Relaxed point defects in InSb3S6 (Cmc21)

Each is one defect in a periodic cell, named by the atoms that it adds and removes. Nearby atoms may have rearranged, and its site needn't be the most stable one. Unless it was free, the lattice is the bulk crystal's, which may come from another functional.

One S vacancy (In6S35Sb18, charge +2), relaxed in r2SCAN+rVV10:
59
Lattice="-5.6141 6.955 -6.6838 -5.6141 -6.955 -6.6838 -11.2281 0 6.6838" pbc="T T T"
Sb -8.581 1.059 -10.062
S -11.041 2.975 -9.074
S -7.61 3.073 -8.988
S -11.324 -0.805 -8.785
S -15.099 -0.522 -8.839
S -7.28 -0.574 -8.662
S -9.305 -3.657 -8.489
In -6.988 -3.99 -7.456
Sb -13.487 -1.611 -7.353
Sb -9.663 -1.632 -6.999
Sb -16.772 1.608 -6.97
Sb -5.652 1.613 -6.707
In -11.121 2.898 -6.665
S -6.274 -6.148 -6.343
S -11.365 -3.075 -5.748
S -14.954 0.517 -5.663
S -5.495 3.902 -5.681
S -11.209 0.646 -5.514
S -18.693 0.701 -5.514
S -13.141 3.762 -5.46
S -14.906 -3.09 -5.352
S -9.201 3.672 -5.278
S -7.643 -3.094 -5.243
S -7.066 0.622 -4.912
Sb -7.723 -5.419 -4.324
Sb -13.355 1.477 -4.02
Sb -9.16 1.612 -3.922
Sb -16.867 -1.411 -3.736
Sb -11.211 5.328 -3.582
In -16.787 3.818 -3.39
In -11.058 -2.821 -3.322
Sb -5.401 -1.66 -3.303
In -5.745 3.941 -3.3
S -14.896 -0.331 -2.504
S -11.271 3.068 -2.452
S -13.08 -3.839 -2.3
S -16.468 -3.465 -2.319
S -3.56 -0.195 -2.29
S -13.003 6.451 -2.151
S -11.418 -0.659 -2.138
S -9.182 -3.773 -2.01
S -14.837 3.129 -2.033
S -7.656 3.108 -1.978
S -6.941 -0.777 -1.615
Sb -13.424 -1.643 -1.017
Sb -14.7 5.328 -0.82
Sb -1.944 -1.21 -0.729
Sb -9.012 -1.859 -0.395
Sb -5.755 1.394 -0.332
In -11.18 3.015 -0.047
S -11.197 -3.086 0.854
S -14.825 0.485 0.901
S -11.287 0.773 1.081
S -7.518 0.549 1.221
S -13.147 3.935 1.168
S -4.071 0.457 1.335
Sb -13.265 1.688 2.346
Sb -9.116 1.723 2.675
S -11.251 -0.827 4.305

One S vacancy (In6S35Sb18, charge -2), relaxed in r2SCAN+rVV10:
59
Lattice="-5.6141 6.955 -6.6838 -5.6141 -6.955 -6.6838 -11.2281 0 6.6838" pbc="T T T"
Sb -9.337 1.791 -10.821
S -11.287 -0.773 -9.03
S -9.244 -3.81 -8.737
S -15.081 -0.564 -8.731
S -7.31 -0.586 -8.664
S -7.657 3.103 -8.643
Sb -9.165 -1.629 -7.47
Sb -13.28 -1.61 -7.438
In -11.166 3.054 -7.261
Sb -7.808 5.254 -7.323
Sb -16.934 1.573 -6.795
S -5.611 -6.101 -5.744
S -11.205 -3.166 -5.732
S -5.628 3.798 -5.692
S -11.262 0.707 -5.567
S -7.606 -3.069 -5.532
S -15.053 0.531 -5.504
S -14.837 -3.127 -5.371
S -7.513 0.508 -5.444
S -13.143 3.878 -5.405
S -9.294 3.918 -5.297
S -18.63 0.602 -5.183
Sb -13.25 1.684 -4.249
Sb -9.276 1.688 -4.198
Sb -7.474 -5.159 -4.149
Sb -16.833 -1.54 -3.572
Sb -11.198 5.375 -3.585
Sb -5.655 -2.002 -3.534
In -11.108 -3.027 -3.31
In -16.901 3.852 -3.272
In -5.674 3.854 -3.285
S -16.812 -3.814 -2.489
S -11.311 3.159 -2.416
S -11.213 -0.752 -2.31
S -13.177 -3.747 -2.111
S -3.916 -0.775 -2.058
S -15.06 -0.463 -2.121
S -13.041 6.463 -2.09
S -7.297 -0.801 -2.024
S -14.908 3.17 -1.964
S -9.219 -3.879 -1.941
S -7.61 3.134 -1.941
Sb -13.21 -1.54 -0.905
Sb -14.851 5.4 -0.842
Sb -9.015 -1.757 -0.593
Sb -5.552 1.534 -0.161
In -16.812 -3.782 -0.096
Sb -16.874 1.564 -0.107
In -11.2 3.109 -0.001
S -11.271 -3.135 0.989
S -11.215 0.802 1.028
S -14.822 -3.09 1.202
S -7.417 0.511 1.196
S -13.19 3.831 1.296
S -15.118 0.5 1.367
S -3.776 0.596 1.376
Sb -13.298 1.642 2.525
Sb -9.145 1.622 2.554
S -11.223 -0.787 4.356

One interstitial S atom (In6S37Sb18, charge -2), loosely relaxed in r2SCAN+rVV10:
61
Lattice="-5.6141 6.955 -6.6838 -5.6141 -6.955 -6.6838 -11.2281 0 6.6838" pbc="T T T"
Sb -9.343 1.711 -10.916
S -11.281 -0.627 -8.885
S -14.996 -0.394 -8.916
S -7.57 3.141 -8.713
S -9.12 -3.623 -8.608
Sb -13.263 -1.438 -7.496
Sb -7.566 5.352 -7.524
Sb -9.006 -1.685 -7.112
Sb -16.899 1.547 -6.865
In -5.763 -3.524 -6.829
In -11.275 3.119 -6.594
Sb -5.735 1.773 -6.537
S -7.975 0.769 -5.875
S -5.715 -5.983 -5.74
S -11.221 -3.047 -5.73
S -5.757 4.199 -5.714
S -15.069 0.537 -5.464
S -11.323 0.837 -5.484
S -14.977 -3.277 -5.324
S -7.71 -3.097 -5.251
S -18.69 0.544 -5.261
S -13.264 3.854 -5.291
S -9.342 3.917 -5.26
Sb -7.715 -5.403 -4.136
S -5.237 1.458 -4.048
Sb -13.393 1.67 -4.031
Sb -9.301 1.724 -4.025
Sb -16.736 -1.885 -3.452
Sb -5.788 -1.466 -3.501
Sb -11.253 5.39 -3.497
In -11.207 -3.181 -3.303
In -16.827 3.979 -3.292
In -5.551 3.998 -3.235
S -14.635 -0.843 -2.645
S -16.828 -4.174 -2.512
S -11.257 3.131 -2.369
S -5.699 -3.696 -2.332
S -11.155 -0.855 -2.296
S -3.734 -0.531 -2.335
S -13.143 -4.063 -2.099
S -7.494 -0.392 -2.086
S -14.9 3.161 -1.993
S -7.611 3.311 -1.975
S -9.257 -3.869 -1.934
S -12.914 6.354 -1.894
S -17.763 -1.162 -1.152
Sb -13.269 -1.785 -0.798
Sb -9.254 -1.62 -0.732
Sb -14.588 5.196 -0.513
Sb -5.613 1.687 -0.224
In -11.32 2.802 0.049
S -14.511 0.308 0.335
S -10.961 0.53 0.912
S -11.261 -3.154 0.962
S -3.758 0.534 1.068
S -14.944 -3.067 1.235
S -13.31 3.736 1.162
S -7.157 0.58 1.376
Sb -13.95 1.159 2.528
Sb -9.21 1.463 2.543
S -11.397 -0.692 4.343

One interstitial Sb atom (In6S36Sb19, charge +5), loosely relaxed in r2SCAN+rVV10:
61
Lattice="-5.6141 6.955 -6.6838 -5.6141 -6.955 -6.6838 -11.2281 0 6.6838" pbc="T T T"
S -11.219 0.676 -12.306
Sb -9.194 1.407 -10.874
S -11.152 -0.688 -8.955
S -7.438 -0.393 -8.855
S -9.266 -3.73 -8.792
S -7.664 3.411 -8.72
S -15.356 -0.505 -8.519
Sb -9.249 -1.594 -7.529
Sb -13.326 -1.671 -7.229
Sb -16.574 1.507 -7.229
In -11.27 2.888 -6.637
Sb -7.398 2.118 -6.523
S -11.234 -3.023 -5.79
S -18.873 0.358 -5.838
S -5.681 3.667 -5.732
S -11.25 0.655 -5.472
S -7.539 -3.248 -5.375
S -14.84 -2.952 -5.443
S -13.208 3.775 -5.382
S -15.284 0.611 -5.317
S -9.211 3.577 -5.316
S -7.892 -0.09 -4.377
Sb -7.637 -5.389 -4.132
Sb -13.446 1.635 -4.065
Sb -17.096 -1.529 -3.693
Sb -5.359 -1.76 -3.582
Sb -9.689 1.561 -3.638
Sb -11.373 5.53 -3.533
In -11.195 -2.897 -3.353
In -5.73 3.986 -3.305
In -16.774 4.151 -3.3
S -16.803 -3.782 -2.508
S -13.443 6.486 -2.511
S -5.553 -3.929 -2.376
S -7.365 -0.498 -2.399
S -11.553 3.29 -2.389
S -14.909 -0.66 -2.253
S -3.754 -0.351 -2.239
S -13.144 -3.745 -2.086
S -11.144 -0.706 -2.099
S -14.844 3.093 -2.112
S -9.267 -3.817 -1.967
S -7.693 3.249 -1.964
Sb -15.905 1.118 -0.912
Sb -2.048 -1.273 -0.754
Sb -9.273 -1.685 -0.584
Sb -13.182 -1.764 -0.534
Sb -14.666 5.668 -0.543
Sb -5.533 1.664 -0.265
In -16.842 -3.961 -0.066
In -11.169 3.115 -0.009
S -11.178 -3.046 0.923
S -14.777 0.471 1.108
S -7.356 0.544 1.074
S -11.1 0.849 1.115
S -3.826 0.508 1.224
S -14.821 -3.255 1.251
S -13.161 3.842 1.351
Sb -8.998 1.744 2.492
Sb -13.067 1.686 2.669
S -11.255 -0.547 4.491

One interstitial Sb atom (In6S36Sb19, charge +3), loosely relaxed in r2SCAN+rVV10:
61
Lattice="-5.6141 6.955 -6.6838 -5.6141 -6.955 -6.6838 -11.2281 0 6.6838" pbc="T T T"
S -11.296 0.631 -12.313
Sb -9.175 1.529 -10.886
In -11.232 -2.405 -9.855
S -11.193 2.952 -9.053
S -7.565 3.055 -8.843
S -15.132 -0.435 -8.727
S -9.304 -3.564 -8.647
S -11.199 -0.394 -8.509
Sb -7.597 5.216 -7.521
Sb -13.398 -1.477 -7.253
Sb -9.243 -1.653 -7.093
Sb -16.879 1.505 -6.971
In -5.685 -4.064 -6.766
In -11.222 3.019 -6.633
S -11.251 -3.02 -5.766
S -7.371 0.619 -5.617
S -18.648 0.387 -5.507
S -7.565 -3.204 -5.375
S -14.845 -3.13 -5.369
S -15.183 0.6 -5.35
S -11.153 0.813 -5.403
S -5.552 3.727 -5.43
S -13.209 3.838 -5.385
S -9.298 3.902 -5.287
Sb -5.581 1.525 -4.249
Sb -7.739 -5.4 -4.131
Sb -13.397 1.722 -4.021
Sb -9.379 1.844 -3.892
Sb -16.869 -1.573 -3.752
Sb -11.166 5.529 -3.671
In -16.867 3.932 -3.465
Sb -5.546 -1.795 -3.43
In -11.143 -2.97 -3.33
S -16.863 -3.898 -2.536
S -11.269 3.155 -2.482
S -11.228 -0.733 -2.185
S -15.079 -0.623 -2.179
S -13.135 6.455 -2.24
S -13.176 -3.779 -2.12
S -3.71 -0.6 -2.134
S -14.91 3.112 -2.145
S -9.221 -3.82 -2.025
S -18.552 -0.66 -2.049
S -7.269 -0.617 -2.009
S -7.567 3.427 -1.976
Sb -16.89 0.95 -0.973
Sb -14.787 5.316 -0.875
Sb -13.19 -1.705 -0.712
Sb -9.097 -1.67 -0.721
Sb -5.626 1.678 -0.299
In -11.118 2.96 -0.045
S -11.275 -3.129 0.801
S -15.106 0.498 1.023
S -11.229 0.721 1.143
S -14.911 -3.281 1.189
S -3.912 0.524 1.209
S -7.341 0.608 1.218
S -13.121 3.77 1.208
Sb -9.051 1.643 2.638
Sb -13.067 1.72 2.605
S -11.239 -0.774 4.371

One interstitial In atom (In7S36Sb18, charge +3), loosely relaxed in r2SCAN+rVV10:
61
Lattice="-5.6141 6.955 -6.6838 -5.6141 -6.955 -6.6838 -11.2281 0 6.6838" pbc="T T T"
Sb -9.238 1.553 -10.908
S -11.256 -0.72 -8.88
S -7.528 -0.388 -8.938
S -7.733 3.396 -8.856
S -9.314 -3.787 -8.79
S -15.231 -0.544 -8.538
Sb -9.217 -1.629 -7.533
Sb -13.242 -1.676 -7.244
Sb -16.557 1.493 -7.148
In -5.703 -3.859 -6.736
In -7.347 2.44 -6.56
In -11.319 2.895 -6.645
S -18.863 0.459 -5.79
S -5.663 -6.188 -5.667
S -11.193 -3.071 -5.744
S -5.538 3.897 -5.721
S -11.305 0.62 -5.533
S -7.66 0.334 -5.411
S -7.632 -3.186 -5.324
S -14.847 -3.054 -5.341
S -15.234 0.58 -5.282
S -9.298 3.567 -5.297
S -13.211 3.741 -5.306
Sb -7.677 -5.394 -4.146
Sb -13.358 1.593 -4.016
Sb -9.392 1.358 -3.936
Sb -17.072 -1.517 -3.661
Sb -5.74 -1.639 -3.458
Sb -11.259 5.392 -3.463
In -11.2 -2.952 -3.307
In -5.728 3.973 -3.33
In -16.784 4.122 -3.26
S -16.925 -3.759 -2.484
S -5.584 -3.885 -2.377
S -3.776 -0.273 -2.408
S -11.315 3.105 -2.429
S -13.248 6.359 -2.321
S -14.968 -0.701 -2.192
S -11.117 -0.763 -2.103
S -14.814 3.102 -2.089
S -13.143 -3.786 -2.019
S -9.253 -3.824 -1.916
S -7.346 -0.569 -1.922
S -7.644 3.203 -1.937
Sb -2.121 -1.224 -0.918
Sb -15.952 1.155 -0.911
Sb -9.174 -1.65 -0.575
Sb -13.12 -1.819 -0.458
Sb -14.544 5.6 -0.394
Sb -5.644 1.607 -0.21
In -11.096 3.032 -0.035
S -11.275 -3.176 0.988
S -14.864 0.456 1.116
S -11.147 0.809 1.125
S -14.919 -3.161 1.23
S -3.784 0.467 1.157
S -13.117 3.869 1.206
S -7.327 0.58 1.346
Sb -13.221 1.663 2.603
Sb -9.106 1.713 2.615
S -11.317 -0.544 4.4

One interstitial In atom (In7S36Sb18, charge +1), loosely relaxed in r2SCAN+rVV10:
61
Lattice="-5.6141 6.955 -6.6838 -5.6141 -6.955 -6.6838 -11.2281 0 6.6838" pbc="T T T"
S -10.87 0.655 -12.385
In -12.347 1.085 -10.384
S -11.291 -0.712 -8.926
S -15.205 -0.594 -8.877
S -9.204 -3.815 -8.822
S -7.546 3.083 -8.771
Sb -7.618 5.261 -7.483
Sb -13.016 -1.818 -7.216
Sb -8.729 -1.732 -7.169
Sb -16.682 1.781 -6.99
In -11.315 3.062 -6.719
S -11.161 -3.015 -5.801
S -14.817 0.572 -5.818
S -5.73 3.78 -5.736
S -7.491 -3.206 -5.616
S -11.277 0.765 -5.582
S -14.813 -3.164 -5.422
S -7.528 0.398 -5.442
S -13.279 3.833 -5.429
S -9.324 3.757 -5.407
S -18.052 0.824 -5.075
Sb -13.364 1.628 -4.136
Sb -9.289 1.626 -4.145
Sb -20.11 1.658 -4.081
Sb -9.479 -5.72 -3.865
Sb -5.463 -1.56 -3.69
Sb -16.746 -1.564 -3.565
Sb -11.511 5.307 -3.491
In -11.188 -2.684 -3.379
In -16.795 3.871 -3.362
In -5.587 3.959 -3.32
S -5.534 -3.925 -2.482
S -16.775 -3.84 -2.445
S -3.572 -0.59 -2.396
S -11.307 3.084 -2.365
S -14.939 -0.361 -2.246
S -13.133 -3.567 -2.086
S -18.452 -0.577 -2.056
S -11.193 -0.483 -2.125
S -7.598 3.173 -2.071
S -9.214 -3.401 -1.98
S -14.883 3.087 -1.99
S -13.104 6.459 -1.94
S -6.994 -0.73 -1.735
Sb -13.244 -1.432 -0.796
Sb -14.868 5.252 -0.707
Sb -9.243 -1.437 -0.477
Sb -5.82 1.202 -0.504
Sb -16.896 1.515 -0.17
In -16.687 -4.007 -0.022
In -11.231 2.953 0.056
S -3.923 0.012 0.715
S -11.142 -2.931 0.886
S -11.078 0.732 1.177
S -14.759 -3.135 1.331
S -13.185 3.819 1.322
S -15.183 0.584 1.381
S -7.211 0.592 1.46
Sb -9.15 1.668 2.615
Sb -13.393 1.767 2.771
S -11.198 -0.806 4.437

S in place of one Sb atom (In6S37Sb17, charge +1), relaxed in r2SCAN+rVV10:
60
Lattice="-5.6141 6.955 -6.6838 -5.6141 -6.955 -6.6838 -11.2281 0 6.6838" pbc="T T T"
S -11.512 -0.465 -9.183
S -15.219 -0.264 -8.931
S -9.253 -3.567 -8.752
S -7.584 2.964 -8.762
Sb -13.336 -1.33 -7.68
Sb -7.577 5.079 -7.389
Sb -9.069 -1.673 -7.141
Sb -16.757 1.465 -7.04
In -5.794 -3.323 -6.876
Sb -5.836 1.403 -6.91
In -11.404 3.376 -6.648
S -5.763 -5.918 -5.962
S -5.629 3.768 -5.758
S -11.229 -2.956 -5.736
S -11.297 0.957 -5.707
S -18.622 0.548 -5.372
S -15.119 0.536 -5.439
S -9.305 3.889 -5.386
S -14.897 -3.173 -5.309
S -7.738 -2.969 -5.346
S -13.384 3.815 -5.198
S -7.372 0.537 -5.14
Sb -20.534 1.666 -4.47
Sb -7.724 -5.387 -4.439
Sb -13.284 1.591 -4.083
Sb -9.292 1.744 -4.134
Sb -16.75 -1.808 -3.654
Sb -11.408 5.445 -3.537
In -11.159 -2.967 -3.312
In -16.829 3.819 -3.347
In -5.639 4.16 -3.333
S -5.454 -1.647 -2.735
S -3.571 -0.882 -2.616
S -16.814 -4.039 -2.534
S -5.548 -3.712 -2.469
S -14.871 -0.635 -2.506
S -11.291 3.159 -2.42
S -11.119 -0.75 -2.175
S -13.157 -3.864 -2.14
S -7.675 3.368 -2.119
S -14.912 3.027 -2.017
S -13.123 6.423 -2.04
S -9.276 -3.772 -1.831
S -17.945 -1.076 -1.354
S -6.454 -1.055 -1.018
Sb -13.514 -1.536 -0.704
Sb -14.82 5.156 -0.708
Sb -9.575 -1.763 -0.397
Sb -5.624 1.751 -0.225
In -11.127 2.857 -0.018
S -3.665 0.482 0.74
S -14.935 0.322 0.822
S -11.4 -3.124 0.878
S -14.959 -3.01 1.135
S -11.313 0.605 1.061
S -13.184 3.684 1.152
S -7.152 0.701 1.439
Sb -13.323 1.464 2.314
Sb -8.981 1.725 2.847
S -11.283 -0.893 4.452

S in place of one Sb atom (In6S37Sb17, charge +2, atomic moments summing to 0.7 μB), loosely relaxed in r2SCAN+rVV10:
60
Lattice="-5.6141 6.955 -6.6838 -5.6141 -6.955 -6.6838 -11.2281 0 6.6838" pbc="T T T"
S -11.547 -0.424 -9.174
S -15.256 -0.249 -8.933
S -9.223 -3.503 -8.745
S -7.507 2.846 -8.615
Sb -13.365 -1.296 -7.666
Sb -7.582 5.084 -7.343
Sb -9.054 -1.629 -7.113
Sb -16.722 1.457 -7.064
Sb -5.887 1.445 -6.799
In -11.405 3.335 -6.631
S -5.759 -5.923 -5.967
S -11.199 -2.924 -5.756
S -11.29 0.944 -5.65
S -5.618 3.792 -5.722
S -18.666 0.48 -5.473
S -7.709 -2.946 -5.362
S -15.143 0.553 -5.407
S -9.326 3.9 -5.351
S -14.911 -3.158 -5.331
S -13.386 3.816 -5.193
S -7.396 0.572 -5.087
Sb -7.717 -5.384 -4.455
Sb -20.524 1.63 -4.522
Sb -9.346 1.792 -4.062
Sb -13.302 1.598 -4.044
Sb -16.737 -1.784 -3.679
Sb -11.441 5.476 -3.588
In -11.128 -2.969 -3.332
In -16.834 3.804 -3.341
In -5.643 4.195 -3.287
S -5.431 -1.72 -2.724
S -3.499 -1.03 -2.666
S -14.805 -0.67 -2.571
S -16.848 -4.017 -2.55
S -5.546 -3.778 -2.452
S -11.314 3.181 -2.434
S -13.128 -3.883 -2.155
S -11.132 -0.765 -2.159
S -7.683 3.391 -2.089
S -13.213 6.423 -2.144
S -14.951 2.994 -1.987
S -9.269 -3.774 -1.817
S -17.877 -0.976 -1.341
S -6.389 -1.082 -1.009
Sb -13.471 -1.617 -0.774
Sb -14.828 5.171 -0.724
Sb -9.572 -1.772 -0.371
In -17.001 -3.286 -0.21
Sb -5.599 1.774 -0.241
In -11.13 2.85 -0.036
S -3.63 0.488 0.686
S -15.013 0.305 0.796
S -11.409 -3.128 0.888
S -14.927 -3.038 1.098
S -11.334 0.607 1.06
S -13.193 3.687 1.122
S -7.106 0.75 1.461
Sb -13.355 1.483 2.279
Sb -9.007 1.735 2.826
S -11.329 -0.913 4.456

S in place of one In atom (In5S37Sb18, charge +1), loosely relaxed in r2SCAN+rVV10:
60
Lattice="-5.6141 6.955 -6.6838 -5.6141 -6.955 -6.6838 -11.2281 0 6.6838" pbc="T T T"
S -11.282 0.59 -11.905
Sb -8.972 1.502 -10.411
S -11.09 -0.845 -8.923
S -14.841 -0.599 -8.917
S -7.561 3.207 -8.858
S -9.143 -3.881 -8.752
Sb -9.01 -1.687 -7.539
Sb -7.73 5.366 -7.515
Sb -13.087 -1.701 -7.371
Sb -16.922 1.743 -6.881
In -11.233 3.069 -6.649
S -5.705 -4.492 -6.15
S -11.127 -3.142 -5.751
S -14.973 0.626 -5.727
S -5.637 3.833 -5.738
S -11.25 0.768 -5.597
S -14.859 -3.051 -5.46
S -7.394 0.448 -5.473
S -7.368 -3.515 -5.425
S -18.64 0.646 -5.408
S -9.227 3.805 -5.409
S -13.217 3.912 -5.428
Sb -13.384 1.638 -4.151
Sb -9.152 1.605 -4.186
Sb -16.809 -1.547 -3.845
Sb -8.029 -5.639 -3.686
Sb -11.245 5.429 -3.584
Sb -5.655 -1.7 -3.497
In -16.764 4.054 -3.363
In -11.34 -2.875 -3.349
In -5.534 3.786 -3.325
S -16.853 -3.682 -2.623
S -11.2 3.131 -2.526
S -5.665 -3.931 -2.368
S -15.021 -0.338 -2.41
S -18.662 -0.504 -2.302
S -11.36 -0.632 -2.235
S -13.312 -3.68 -2.093
S -9.345 -3.72 -2.103
S -3.881 -0.527 -2.124
S -7.373 -0.563 -2.05
S -7.533 3.116 -1.99
S -14.837 3.245 -2.048
S -12.792 6.406 -1.853
Sb -13.419 -1.424 -0.911
Sb -14.75 5.38 -0.742
Sb -9.087 -1.605 -0.642
Sb -5.778 1.507 -0.122
Sb -16.77 1.553 -0.147
In -11.199 3.058 -0.12
S -11.338 -2.975 0.915
S -11.2 0.836 1.06
S -15.223 -3.512 1.238
S -3.85 0.448 1.242
S -13.177 3.893 1.161
S -15.027 0.551 1.253
S -7.498 0.569 1.313
Sb -13.172 1.798 2.586
Sb -9.38 1.86 2.718
S -11.238 -0.646 4.417

Sb in place of one S atom (In6S35Sb19, charge -1), relaxed in r2SCAN+rVV10:
60
Lattice="-5.6141 6.955 -6.6838 -5.6141 -6.955 -6.6838 -11.2281 0 6.6838" pbc="T T T"
S -11.23 0.721 -12.22
Sb -9.208 1.671 -10.792
S -11.224 -0.775 -8.899
S -14.94 -0.529 -8.867
S -7.532 3.235 -8.689
S -9.254 -3.768 -8.559
S -7.365 -0.539 -8.636
Sb -13.272 -1.667 -7.413
Sb -7.416 5.421 -7.436
Sb -9.229 -1.595 -7.328
Sb -16.897 1.604 -6.884
In -5.677 -3.986 -6.678
In -11.186 3.02 -6.703
S -11.265 -3.04 -5.747
S -5.425 3.802 -5.684
S -11.209 0.748 -5.617
S -7.706 -3.257 -5.454
S -15.101 0.532 -5.466
S -13.195 3.799 -5.452
S -14.873 -3.202 -5.407
S -18.691 0.535 -5.445
S -9.207 3.773 -5.395
S -7.231 0.622 -5.252
Sb -13.336 1.655 -4.153
Sb -9.185 1.66 -4.074
Sb -7.775 -5.329 -4.038
Sb -5.818 -1.579 -3.657
Sb -11.141 5.367 -3.56
Sb -16.929 -1.619 -3.481
In -11.282 -2.965 -3.347
In -5.57 3.883 -3.285
In -16.776 4.02 -3.307
S -11.204 3.087 -2.464
S -16.891 -3.885 -2.409
S -5.673 -3.816 -2.435
S -11.268 -0.716 -2.229
S -15.03 -0.532 -2.229
Sb -3.82 -0.163 -2.207
S -13.236 -3.81 -2.077
S -9.313 -3.795 -2.066
S -7.594 3.14 -2.062
S -14.796 3.19 -2.086
S -7.442 -0.537 -2.031
S -12.848 6.421 -2.05
Sb -13.353 -1.629 -0.789
Sb -9.221 -1.636 -0.73
Sb -14.472 5.269 -0.62
Sb -16.828 1.607 -0.207
Sb -5.616 1.566 -0.243
In -11.212 2.955 -0.034
S -11.299 -3.118 0.951
S -14.945 0.387 0.989
S -11.206 0.667 1.039
S -13.18 3.894 1.055
S -7.451 0.442 1.235
S -14.939 -3.142 1.284
S -3.951 0.532 1.336
Sb -9.169 1.572 2.54
Sb -13.36 1.365 2.605
S -11.311 -0.628 4.295

Sb in place of one In atom (In5S36Sb19, charge +2), loosely relaxed in r2SCAN+rVV10:
60
Lattice="-5.6141 6.955 -6.6838 -5.6141 -6.955 -6.6838 -11.2281 0 6.6838" pbc="T T T"
S -11.233 0.587 -12.313
Sb -9.025 1.527 -10.488
S -11.213 -0.792 -8.946
S -14.931 -0.507 -8.9
S -7.556 -0.402 -8.936
S -7.57 3.144 -8.867
S -9.286 -3.836 -8.721
Sb -9.171 -1.621 -7.525
Sb -7.67 5.33 -7.548
Sb -13.261 -1.647 -7.419
Sb -16.809 1.597 -6.894
In -11.198 3.022 -6.678
Sb -5.607 -4.17 -6.534
S -11.243 -3.105 -5.788
S -5.639 3.847 -5.77
S -11.221 0.739 -5.588
S -15.05 0.465 -5.476
S -7.556 -3.317 -5.422
S -14.939 -3.076 -5.388
S -7.351 0.472 -5.39
S -13.215 3.777 -5.441
S -9.228 3.793 -5.39
S -18.345 0.6 -5.153
Sb -13.247 1.633 -4.088
Sb -9.139 1.626 -4.134
Sb -7.914 -5.479 -3.939
Sb -16.758 -1.232 -3.723
Sb -5.588 -1.621 -3.492
Sb -11.239 5.404 -3.526
In -11.295 -2.994 -3.374
In -16.756 3.914 -3.415
In -5.631 3.865 -3.351
S -11.215 3.114 -2.465
S -5.604 -3.91 -2.419
S -11.252 -0.735 -2.274
S -9.267 -3.813 -2.167
S -16.925 -3.698 -2.134
S -13.258 -3.737 -2.087
S -3.834 -0.485 -2.099
S -15.045 -0.309 -2.146
S -7.293 -0.577 -2.007
S -7.606 3.144 -2.021
S -14.831 3.17 -2.041
S -12.855 6.425 -1.879
Sb -13.297 -1.549 -0.863
Sb -9.094 -1.676 -0.75
Sb -14.779 5.321 -0.768
Sb -5.742 1.6 -0.203
Sb -16.833 1.578 -0.143
In -11.295 3.093 -0.044
S -11.233 -3.074 0.856
S -11.268 0.809 1.038
S -14.868 -3.334 1.242
S -7.58 0.514 1.198
S -15.041 0.534 1.266
S -3.994 0.514 1.307
S -13.207 3.897 1.314
Sb -9.268 1.684 2.534
Sb -13.312 1.707 2.553
S -11.215 -0.783 4.357

In in place of one S atom (In7S35Sb18, charge +1), relaxed in r2SCAN+rVV10:
60
Lattice="-5.6141 6.955 -6.6838 -5.6141 -6.955 -6.6838 -11.2281 0 6.6838" pbc="T T T"
Sb -9.078 1.646 -10.516
S -11.268 -0.711 -9.066
S -14.99 -0.327 -9.104
S -9.296 -3.769 -8.828
S -7.449 2.956 -8.836
Sb -13.281 -1.513 -7.719
Sb -9.102 -1.652 -7.486
Sb -16.865 1.476 -6.929
Sb -5.781 1.53 -6.807
In -11.502 3.434 -6.779
S -5.848 3.852 -5.851
S -11.008 -2.853 -5.759
S -11.404 0.957 -5.751
S -5.567 -6.254 -5.701
S -7.418 -3.136 -5.739
S -15.092 0.403 -5.519
S -9.398 3.905 -5.53
S -7.544 0.528 -5.355
S -14.702 -3.2 -5.344
S -18.583 0.554 -5.289
S -13.463 3.754 -5.16
Sb -7.68 -5.438 -4.599
S -11.988 -5.698 -4.31
Sb -9.395 1.825 -4.224
Sb -13.297 1.47 -4.126
Sb -16.807 -1.342 -3.76
Sb -14.751 -5.063 -3.722
In -4.12 -1.228 -3.602
Sb -11.338 5.448 -3.451
In -16.606 3.774 -3.351
In -5.637 3.946 -3.442
In -11.22 -3.295 -3.324
Sb -6.861 -1.728 -3.192
S -5.855 -3.992 -2.528
S -16.722 -3.765 -2.488
S -11.271 3.129 -2.37
S -11.26 -0.887 -2.31
S -7.673 3.231 -2.22
S -18.552 -0.518 -2.145
S -15.134 -0.39 -2.096
S -13.305 -3.723 -1.894
S -9.276 -3.853 -1.809
S -14.827 3.045 -1.829
S -12.966 6.317 -1.765
Sb -2.219 -1.563 -1.322
Sb -13.267 -1.405 -0.891
S -6.732 -1.076 -0.725
Sb -14.882 5.193 -0.572
Sb -9.366 -1.884 -0.319
In -16.549 -3.982 -0.048
Sb -5.667 1.756 0.046
In -11.067 2.961 0.035
S -3.469 0.558 0.274
S -11.371 -3.187 0.937
S -11.17 0.762 1.206
S -13.078 3.806 1.31
S -14.705 -3.193 1.432
S -14.998 0.651 1.384
Sb -13.096 1.714 2.671
S -11.177 -0.867 4.332
